Relaxed structures from a DFT study of interstitial F in amorphous In-Ga-Zn oxide (In:Ga:Zn = 2:1:1)

They can include metastable forms and reference structures, such as a clean host or a free molecule. Learned potentials proposed many of the starting structures, and made any amorphous part.

A periodic cell (FGa18In36O99Zn18, charge -1), relaxed in r2SCAN:
172
Lattice="12.996 0 0 0 12.996 0 0 0 12.996" pbc="T T T"
O 2.983 6.521 0.029
In 0.84 6.763 0.003
O 3.365 1.348 0.059
O 5.277 8.446 0.118
Zn 4.194 11.601 0.174
O 10.435 2.212 0.321
O 10.954 12.479 0.298
In 10.438 6.452 0.402
O 8.347 12.599 0.447
In 7.303 8.617 0.516
O 5.502 12.885 0.82
In 12.09 3.538 1.032
Zn 8.807 3.661 1.139
In 4.777 6.709 1.137
Zn 6.003 3.866 1.169
O 8.977 7.668 1.214
Ga 9.715 0.678 1.258
O 1.044 10.488 1.272
Zn 2.514 4.38 1.413
O 0.614 5.053 1.528
Ga 2.523 9.087 1.451
O 8.166 1.916 1.614
O 10.408 4.692 1.745
Zn 6.986 12.062 1.839
O 1.297 0.48 1.903
O 1.112 7.881 1.884
O 7.004 10.172 1.942
O 3.688 10.684 1.901
In 4.105 1.189 1.991
O 11.516 7.314 2.073
O 4.079 5.233 2.422
O 6.428 7.477 2.363
O 7.416 4.5 2.466
O 3.754 8.117 2.49
O 5.464 2.602 2.575
In 12.756 9.452 2.626
O 10.794 10.139 2.568
O 2.762 2.88 2.706
In 5.292 9.474 2.85
In 2.08 11.788 2.791
O 12.153 2.434 2.869
In 9.844 8.301 2.945
O 10.059 0.311 3.053
In 0.1 6.377 3.183
Ga 7.23 6.131 3.283
O 6.796 0.007 3.532
In 1.105 1.929 3.506
In 7.317 2.114 3.532
Ga 10.105 4.859 3.558
Zn 4.337 3.704 3.733
O 3.377 0.243 3.787
Zn 10.197 11.462 3.82
Ga 10.784 1.776 3.888
O 9.021 6.328 3.873
Zn 3.593 6.554 3.878
O 0.874 10.712 3.995
O 9.496 3.188 4.184
O 11.689 5.257 4.367
O 1.756 6.171 4.432
O 12.82 8.182 4.484
O 5.849 10.123 4.769
O 9.641 8.837 4.911
Ga 6.809 11.783 4.909
O 6.543 6.492 5.004
O 6.312 2.985 5.159
O 0.864 3.19 5.19
O 8.624 11.508 5.23
O 1.024 0.584 5.315
O 4.096 4.814 5.278
O 3.653 7.953 5.255
O 11.364 11.288 5.448
Ga 2.912 0.407 5.607
O 11.003 1.373 5.666
Zn 8.801 7.116 5.724
F 8.234 1.324 5.787
In 2.067 4.668 5.893
In 1.619 7.891 5.875
In 5.561 8.262 5.929
In 11.541 9.09 5.855
In 0.429 11.598 5.855
In 6.077 4.847 6.248
Ga 11.762 5.524 6.195
O 2.73 11.654 6.199
Zn 12.796 2.078 6.346
O 5.796 12.508 6.291
Zn 10.051 12.723 6.256
In 9.423 3.023 6.432
Zn 8.874 10.035 6.453
O 10.616 6.922 6.554
In 5.928 1.609 6.652
O 0.404 6.127 6.725
O 7.607 8.522 6.665
O 3.751 1.563 6.793
O 0.571 9.552 6.791
O 8.212 4.747 6.859
O 11.275 3.971 7.011
In 4.414 11.258 7.296
O 10.473 9.539 7.649
O 4.797 9.228 7.694
O 5.437 3.702 7.903
O 2.259 4.438 7.927
O 5.905 6.692 7.864
O 2.318 7.464 7.934
O 12.742 11.957 8.046
O 9.42 12.167 7.971
O 12.738 1.942 8.246
O 9.759 2.3 8.343
Zn 10.527 7.694 8.314
O 7.018 1.396 8.408
Ga 7.201 7.922 8.359
In 3.488 2.94 8.579
In 1.159 10.432 8.636
Zn 8.538 5.227 8.694
Ga 11.408 3.152 8.822
In 1.022 6.008 8.751
Ga 3.636 8.31 8.839
O 2.362 12.228 8.94
In 10.966 11.17 9.011
O 8.791 7.183 9.051
Zn 5.351 5.429 9.183
O 5.143 11.633 9.19
In 0.865 0.595 9.293
In 8.832 0.694 9.33
Zn 5.754 0.366 9.508
O 12.07 7.244 9.485
Zn 6.647 2.95 9.645
O 12.616 4.535 9.589
O 7.419 9.236 9.576
O 2.744 9.661 9.75
O 10.007 4.711 9.844
O 4.862 1.965 9.956
O 2.067 2.265 10.128
O 7.075 4.836 10.059
O 4.09 4.569 10.299
O 12.818 10.142 10.261
O 4.187 7.42 10.43
Zn 3.44 11.486 10.366
Ga 11.387 5.761 10.542
O 10.24 9.702 10.563
In 6.592 10.752 10.615
O 10.255 12.596 10.558
O 11.143 2.587 10.673
Ga 8.772 8.367 10.747
Ga 11.774 8.599 10.843
O 7.193 12.724 10.783
O 8.221 2.162 10.907
O 1.447 5.957 10.855
In 0.872 3.726 11.135
Ga 9.543 3.409 11.166
O 0.231 12.977 11.22
Ga 3.232 5.764 11.379
O 10.363 7.266 11.425
O 4.799 10.526 11.595
In 4.044 2.752 11.698
O 7.586 7.327 11.738
Ga 4.131 8.768 11.737
In 11.495 0.938 11.849
Ga 7.278 5.535 11.789
O 8.093 9.95 12.027
In 0.969 10.337 12.107
O 2.497 11.843 12.136
In 9.604 11.35 12.166
O 12.025 5.35 12.312
O 2.584 4.052 12.441
O 8.855 4.659 12.432
O 12.781 8.482 12.364
In 7.039 1.012 12.55
O 0.193 2.398 12.65
O 5.94 2.712 12.58
O 2.542 9.022 12.588
In 1.478 0.644 12.807
O 5.846 5.363 12.913

A periodic cell (FGa18In36O99Zn18, charge -1), relaxed in HSE06:
172
Lattice="12.996 0 0 0 12.996 0 0 0 12.996" pbc="T T T"
O 2.984 6.541 0.006
In 0.846 6.756 0.018
O 3.328 1.367 0.052
O 5.296 8.425 0.101
Zn 4.163 11.583 0.171
O 10.907 12.478 0.277
O 10.452 2.201 0.372
In 10.469 6.49 0.415
O 8.318 12.63 0.436
In 7.316 8.615 0.51
O 5.46 12.89 0.812
In 12.09 3.546 1.048
Zn 8.832 3.659 1.141
In 4.781 6.702 1.124
Zn 6.017 3.855 1.166
O 9.011 7.713 1.214
Ga 9.7 0.678 1.27
O 1.05 10.474 1.293
Zn 2.496 4.378 1.403
O 0.607 5.071 1.532
Ga 2.532 9.082 1.463
O 8.172 1.924 1.646
O 10.417 4.714 1.742
Zn 6.95 12.069 1.818
O 1.291 0.468 1.908
O 1.123 7.881 1.901
O 6.979 10.176 1.908
O 3.684 10.675 1.916
In 4.082 1.201 1.97
O 11.529 7.31 2.1
O 6.44 7.466 2.34
O 4.052 5.248 2.407
O 7.413 4.501 2.459
O 3.775 8.112 2.48
O 5.439 2.598 2.584
O 10.84 10.126 2.595
O 2.734 2.869 2.686
In 12.791 9.454 2.665
In 5.304 9.46 2.836
In 2.089 11.789 2.791
O 12.174 2.448 2.881
In 9.873 8.305 2.951
O 10.087 0.317 3.052
In 0.114 6.384 3.198
Ga 7.224 6.125 3.28
In 1.106 1.911 3.517
In 7.285 2.094 3.517
O 6.803 12.984 3.533
Ga 10.117 4.876 3.557
Zn 4.287 3.713 3.699
O 3.368 0.255 3.777
Zn 10.247 11.475 3.817
Ga 10.794 1.791 3.887
O 9.01 6.328 3.877
Zn 3.58 6.562 3.872
O 0.898 10.729 4.009
O 9.53 3.209 4.196
O 11.694 5.283 4.373
O 1.754 6.163 4.451
O 12.851 8.19 4.511
O 5.87 10.084 4.747
O 9.69 8.813 4.912
Ga 6.827 11.747 4.89
O 6.477 6.453 4.973
O 6.37 2.941 5.185
O 0.895 3.163 5.202
O 8.638 11.484 5.212
O 1.042 0.567 5.327
O 4.092 4.758 5.282
O 3.647 7.946 5.264
O 11.39 11.288 5.454
Ga 2.925 0.399 5.61
O 11.023 1.375 5.655
Zn 8.848 7.099 5.733
F 8.295 1.304 5.81
In 2.072 4.655 5.893
In 1.628 7.879 5.904
In 5.561 8.224 5.921
In 11.57 9.108 5.866
In 0.447 11.595 5.869
In 6.081 4.811 6.228
Ga 11.774 5.524 6.204
O 2.758 11.661 6.23
Zn 10.042 12.733 6.246
O 5.821 12.466 6.277
Zn 12.79 2.078 6.357
In 9.43 3.042 6.423
Zn 8.886 9.998 6.412
In 5.943 1.557 6.634
O 10.641 6.918 6.58
O 7.613 8.49 6.639
O 0.416 6.111 6.74
O 3.787 1.543 6.793
O 8.215 4.761 6.844
O 0.592 9.56 6.81
O 11.279 3.972 7.011
In 4.447 11.224 7.277
O 10.478 9.549 7.635
O 4.809 9.209 7.676
O 5.442 3.716 7.905
O 2.262 4.413 7.917
O 5.917 6.699 7.858
O 2.333 7.426 7.935
O 9.42 12.2 7.972
O 12.706 11.944 8.066
O 12.714 1.939 8.261
O 9.734 2.341 8.343
Zn 10.541 7.712 8.327
Ga 7.202 7.936 8.346
O 7.001 1.379 8.395
In 3.504 2.939 8.572
Zn 8.536 5.256 8.683
In 1.127 10.457 8.665
Ga 11.397 3.162 8.831
In 1.036 5.976 8.751
Ga 3.629 8.312 8.826
O 8.791 7.211 9.047
In 10.931 11.181 9.002
O 2.298 12.246 8.98
Zn 5.363 5.428 9.169
O 5.113 11.633 9.18
In 0.84 0.621 9.322
In 8.83 0.719 9.309
Zn 5.744 0.362 9.503
O 12.072 7.251 9.507
Zn 6.628 2.954 9.616
O 12.612 4.527 9.611
O 7.401 9.241 9.574
O 2.736 9.667 9.702
O 10.011 4.742 9.836
O 4.853 1.966 9.955
O 2.07 2.288 10.113
O 7.085 4.84 10.057
O 4.102 4.575 10.298
O 12.839 10.146 10.318
O 4.172 7.434 10.422
Zn 3.41 11.476 10.361
O 10.246 9.707 10.542
Ga 11.394 5.773 10.557
In 6.565 10.746 10.605
O 10.223 12.611 10.55
O 11.084 2.59 10.678
Ga 8.772 8.377 10.741
O 1.452 5.933 10.842
O 7.163 12.709 10.785
O 8.187 2.159 10.88
Ga 11.779 8.607 10.86
Ga 9.489 3.433 11.113
In 0.892 3.73 11.136
O 0.199 0.056 11.24
Ga 3.234 5.765 11.367
O 10.362 7.287 11.44
O 4.784 10.518 11.585
In 4.035 2.751 11.69
O 7.604 7.329 11.745
Ga 4.136 8.756 11.742
Ga 7.277 5.541 11.788
In 11.454 0.961 11.86
O 8.089 9.958 12.011
In 0.972 10.313 12.142
In 9.561 11.381 12.142
O 2.458 11.846 12.143
O 12.024 5.389 12.325
O 2.6 4.063 12.434
O 8.83 4.632 12.419
O 12.794 8.458 12.376
In 7.007 0.999 12.522
O 5.911 2.682 12.598
O 2.562 9.04 12.604
O 0.189 2.441 12.654
In 1.45 0.657 12.819
O 5.848 5.357 12.911
